Relaxed crystal structures

ReGa4 (Im-3m), no spin, relaxed in r2SCAN:
{"group": "Im-3m", "cell": {"a": 5.753}, "sites": [["Re", "2a", 0, 0, 0], ["Ga", "8c", 0.25, 0.25, 0.25]]}
